Relaxed structures: C49-TiSi2 on InGaAs2(110)

The contact is strained to fit the semiconductor's face, in one or more orientations, and the learned potential PET-MAD chose the terminations. DFT then relaxed each cell, with the semiconductor's middle held.

A periodic cell with two interfaces (As37Ga15In15Si60Ti38), relaxed in r2SCAN:
165
Lattice="4.1541 5.9201 0 -8.3083 5.9201 0 2.551 -2.6456 41.9057" pbc="T T T"
Ga 0 0 1.038
Ga -4.154 5.92 1.038
Ga 0 5.92 1.038
As -6.231 7.283 1.038
As -2.077 7.283 1.038
As 2.077 7.283 1.038
In -2.077 2.96 3.116
In 2.077 2.96 3.116
As -4.154 4.557 3.116
As 0 4.557 3.116
In -2.077 8.88 3.116
As -4.154 10.477 3.116
Ga 0 0 5.193
Ga -4.154 5.92 5.193
Ga 0 5.92 5.193
As -6.231 7.283 5.193
As -2.077 7.283 5.193
As 2.077 7.283 5.193
In -2.012 3.199 7.084
In 1.883 3.204 7.104
As -4.127 10.363 7.109
As -4.289 4.446 7.249
As -0.052 4.872 7.425
In -2.232 8.481 7.631
Ga -3.705 6.339 8.75
As -6.047 7.261 8.941
Ga 0.221 -0.019 9.007
As -1.414 1.936 9.569
Ga -0.552 3.825 11.121
As -3.297 5.747 11.123
As -1.357 8.764 11.138
As 4.262 4.787 11.182
As 2.115 1.907 11.257
As 1.453 6.758 11.297
Ti -3.172 3.277 12.133
Ti -0.983 6.401 12.131
Ti -0.286 1.249 12.197
Ti 1.91 4.374 12.164
Ti -5.793 5.286 12.151
Ti -3.696 8.26 12.165
Si -1.658 2.349 14.133
Si 0.768 2.831 14.116
Si -2.005 4.803 14.098
Si 0.421 5.302 14.129
Si -4.764 6.778 14.146
Si 0.062 7.774 14.143
Si -2.685 9.735 14.139
Si 1.131 0.361 14.193
Si 3.199 3.325 14.182
Si -4.423 4.322 14.162
Si 2.858 5.79 14.169
Si -2.349 7.273 14.171
Ti -0.618 3.827 16.136
Ti 2.159 1.847 16.164
Ti 4.236 4.803 16.182
Ti -3.381 5.79 16.161
Ti 1.454 6.779 16.165
Ti -1.305 8.755 16.175
Si -0.273 1.357 16.786
Si -3.035 3.325 16.794
Si 1.804 4.315 16.791
Si -5.804 5.299 16.804
Si -0.963 6.286 16.793
Si -3.728 8.255 16.8
Si 0.765 2.834 18.337
Si -1.999 4.805 18.34
Si 2.846 5.795 18.343
Si -4.767 6.779 18.348
Si 0.077 7.766 18.346
Si -2.691 9.738 18.353
Ti 1.113 0.369 18.981
Ti -1.653 2.34 18.981
Ti 3.19 3.325 18.983
Ti -4.42 4.311 18.986
Ti 0.423 5.299 18.98
Ti -2.346 7.269 18.985
Si -0.27 1.351 20.988
Si 2.153 1.845 20.963
Si -3.04 3.324 20.989
Si -0.617 3.818 20.964
Si 1.806 4.311 20.987
Si 4.228 4.805 20.962
Si -5.81 5.298 20.991
Si -3.386 5.79 20.965
Si -0.963 6.284 20.989
Si 1.46 6.779 20.962
Si -3.732 8.258 20.992
Si -1.308 8.75 20.963
Ti 0.767 2.832 22.962
Ti -2 4.802 22.965
Ti 2.842 5.792 22.962
Ti -4.772 6.778 22.968
Ti 0.077 7.762 22.965
Ti -2.694 9.738 22.963
Si 1.111 0.367 23.613
Si -1.655 2.336 23.617
Si 3.187 3.326 23.614
Si -4.423 4.309 23.615
Si 0.422 5.296 23.618
Si -2.347 7.269 23.615
Si 2.146 1.847 25.164
Si -0.616 3.816 25.166
Si 4.223 4.809 25.16
Si -3.382 5.788 25.168
Si 1.461 6.776 25.166
Si -1.306 8.747 25.163
Ti -0.276 1.355 25.806
Ti -3.033 3.32 25.802
Ti 1.798 4.312 25.807
Ti -5.812 5.297 25.78
Ti -0.957 6.276 25.803
Ti -3.734 8.264 25.782
Si 1.12 0.368 27.813
Si 0.759 2.84 27.837
Si 3.189 3.325 27.829
Si -4.424 4.314 27.817
Si -1.993 4.794 27.823
Si 2.842 5.795 27.812
Si -4.77 6.782 27.775
Si -2.35 7.272 27.798
Si 0.081 7.76 27.799
Si -2.694 9.743 27.776
Si -1.656 2.335 27.85
Si 0.425 5.299 27.854
Ti 2.181 1.825 29.804
Ti 4.255 4.806 29.808
Ti -3.409 5.823 29.778
Ti 1.455 6.777 29.83
Ti -1.323 8.759 29.773
Ti -0.624 3.807 29.895
As 2.516 -0.657 30.687
As 4.58 2.344 30.688
As -0.974 6.312 30.785
As -0.243 1.332 30.882
As -3.083 3.343 30.867
As 1.867 4.317 30.891
Ti 0.622 3.119 32.594
Ti -1.9 4.704 32.585
In -2.393 1.292 32.759
In -2.239 7.633 32.841
In 1.635 0.462 32.941
As 0.135 5.065 34.241
As -3.722 4.812 34.428
Ga 2.443 3.16 34.505
As 4.558 4.664 34.589
Ga -1.658 3.205 34.71
Ga -1.625 9.32 34.754
In 0.474 0.314 36.713
As -1.603 1.912 36.713
As 2.551 1.912 36.713
In -3.68 6.235 36.713
In 0.474 6.235 36.713
As -1.603 7.832 36.713
Ga -1.603 3.275 38.79
Ga 2.551 3.275 38.79
As -3.68 4.637 38.79
As 0.474 4.637 38.79
As 4.628 4.637 38.79
Ga -1.603 9.195 38.79
In 0.474 0.314 40.867
As -1.603 1.912 40.867
As 2.551 1.912 40.867
In -3.68 6.235 40.867
In 0.474 6.235 40.867
As -1.603 7.832 40.867

A periodic cell with two interfaces (As36Ga17In15Si60Ti36), relaxed in r2SCAN:
164
Lattice="4.1541 5.9201 0 -8.3083 5.9201 0 1.8481 -1.9478 41.4403" pbc="T T T"
Ga 0 0 1.038
Ga -4.154 5.92 1.038
Ga 0 5.92 1.038
As -6.231 7.283 1.038
As -2.077 7.283 1.038
As 2.077 7.283 1.038
In -2.077 2.96 3.116
In 2.077 2.96 3.116
As -4.154 4.557 3.116
As 0 4.557 3.116
In -2.077 8.88 3.116
As -4.154 10.477 3.116
Ga 0 0 5.193
Ga -4.154 5.92 5.193
Ga 0 5.92 5.193
As -6.231 7.283 5.193
As -2.077 7.283 5.193
As 2.077 7.283 5.193
As 0.021 4.319 7.118
As -4.117 10.395 7.126
As -4.195 4.65 7.259
In 2.191 2.776 7.394
In -2.06 8.771 7.531
In -2.225 2.877 7.609
Ga 0.741 6.198 8.5
Ga -4.837 6.588 8.685
Ga 3.208 5.826 8.833
As -3.058 7.998 10.228
As 0.291 1.121 10.523
As -2.447 3.08 10.472
As 2.37 4.074 10.513
As -5.268 5.078 10.601
As -0.407 6.103 10.617
Ti -0.072 3.587 11.444
Ti -2.815 5.539 11.433
Ti -5.569 7.53 11.412
Ti -0.702 8.524 11.448
Ti -3.532 10.468 11.441
Ti 2.02 6.525 11.512
Si -1.094 2.099 13.442
Si 1.335 2.59 13.442
Si -3.854 4.075 13.436
Si -6.626 6.041 13.431
Si -4.2 6.549 13.438
Si -1.781 7.034 13.436
Si -4.548 9.001 13.415
Si -2.131 9.492 13.448
Si -1.439 4.559 13.464
Si 0.984 5.061 13.451
Si 3.411 5.543 13.472
Si 0.643 7.535 13.484
Ti 0.3 1.11 15.48
Ti -2.477 3.087 15.488
Ti 2.37 4.061 15.482
Ti -5.248 5.058 15.471
Ti -0.406 6.04 15.488
Ti -3.17 8.017 15.475
Si -0.054 3.575 16.047
Si -2.828 5.55 16.041
Si 2.023 6.533 16.037
Si -5.591 7.519 16.042
Si -0.748 8.51 16.044
Si -3.515 10.482 16.04
Si 1.329 2.585 17.674
Si -1.443 4.561 17.676
Si 3.405 5.546 17.672
Si -4.21 6.532 17.678
Si 0.636 7.518 17.672
Si -2.135 9.493 17.676
Ti -1.095 2.092 18.279
Ti -3.867 4.066 18.28
Ti 0.981 5.052 18.28
Ti -6.634 6.039 18.28
Ti -1.789 7.026 18.28
Ti -4.558 8.998 18.28
Si 0.286 1.104 20.293
Si -2.482 3.077 20.294
Si -0.059 3.571 20.276
Si 2.364 4.063 20.292
Si -5.252 5.051 20.294
Si -2.83 5.545 20.277
Si -0.406 6.038 20.294
Si 2.017 6.53 20.276
Si -5.598 7.516 20.275
Si -3.175 8.011 20.294
Si -0.751 8.504 20.276
Si -3.521 10.478 20.276
Ti 1.324 2.583 22.283
Ti -1.445 4.555 22.283
Ti 3.402 5.543 22.282
Ti -4.215 6.53 22.285
Ti 0.632 7.518 22.284
Ti -2.138 9.489 22.282
Si 1.669 0.116 22.897
Si -1.098 2.088 22.896
Si 3.748 3.077 22.896
Si -3.871 4.064 22.897
Si 0.978 5.05 22.896
Si -1.792 7.023 22.898
Si 0.287 1.102 24.532
Si -2.483 3.076 24.527
Si 2.362 4.063 24.527
Si -5.258 5.05 24.53
Si -0.407 6.035 24.53
Si -3.178 8.01 24.529
Ti 2.708 1.599 25.095
Ti -0.057 3.566 25.097
Ti 4.78 4.555 25.096
Ti -2.835 5.541 25.088
Ti 2.021 6.53 25.09
Ti -0.754 8.506 25.086
Si 1.668 0.117 27.129
Si -1.096 2.083 27.123
Si 3.747 3.069 27.126
Si -3.876 4.063 27.12
Si -1.445 4.559 27.138
Si 0.988 5.053 27.113
Si -1.8 7.032 27.099
Si 0.635 7.52 27.14
Si 1.327 2.579 27.157
Si 3.405 5.547 27.166
Si -4.224 6.521 27.162
Si -2.143 9.493 27.151
Ti 0.273 1.1 29.149
Ti -2.495 3.072 29.138
Ti -5.272 5.034 29.129
Ti -0.407 6.076 29.089
Ti -3.174 7.995 29.126
Ti 2.38 4.066 29.166
As -0.027 3.625 30.024
As 4.782 4.519 30.13
As -2.795 5.495 30.052
As -0.777 8.501 30.127
As 2.654 1.593 30.155
As 2.032 6.563 30.154
In -0.312 6.079 31.833
Ga -2.441 9.091 31.902
Ga 1.368 2.705 31.991
In -3.885 6.81 32.127
In -1.114 1.618 32.498
Ga -2.238 3.67 34.037
Ga 1.906 3.936 34.142
As 3.855 5.444 34.089
As -4.28 5.239 34.174
As -0.248 5.211 34.246
Ga -2.333 9.992 34.18
In -0.229 1.012 36.248
As -2.306 2.61 36.248
As 1.848 2.61 36.248
In -4.383 6.932 36.248
In -0.229 6.932 36.248
As -2.306 8.53 36.248
Ga -2.306 3.972 38.325
Ga 1.848 3.972 38.325
As -4.383 5.335 38.325
As -0.229 5.335 38.325
As 3.925 5.335 38.325
Ga -2.306 9.892 38.325
In -0.229 1.012 40.402
As -2.306 2.61 40.402
As 1.848 2.61 40.402
In -4.383 6.932 40.402
In -0.229 6.932 40.402
As -2.306 8.53 40.402
